Relaxed point defects in YCuIn (P-62m)

Each is one defect in a periodic cell, named by the atoms that it adds and removes. Nearby atoms may have rearranged, and its site needn't be the most stable one. Unless it was free, the lattice is the bulk crystal's, which may come from another functional.

One interstitial H atom (Cu6HIn6Y6), relaxed in r2SCAN with the lattice free:
19
Lattice="3.7108 6.4274 0 3.7108 -6.4274 0 0 0 -7.9053" pbc="T T T"
H 3.711 -2.151 -7.905
Y 3.027 0.033 -7.905
Y 5.873 2.591 -7.905
Y 2.234 3.777 -7.905
Cu 3.711 6.418 -7.905
Cu 3.711 -2.151 -5.996
In 5.545 -0.008 -5.921
In 0.94 1.616 -5.921
Cu 3.711 2.134 -5.916
In 4.649 4.792 -5.921
Y 2.185 -3.785 -3.952
Y 3.06 -0.013 -3.952
Y 2.179 3.771 -3.952
Cu 3.711 6.418 -3.952
In 5.545 -0.008 -1.983
In 0.94 1.616 -1.983
Cu 3.711 2.134 -1.987
In 4.649 4.792 -1.983
Cu 3.711 -2.151 -1.908
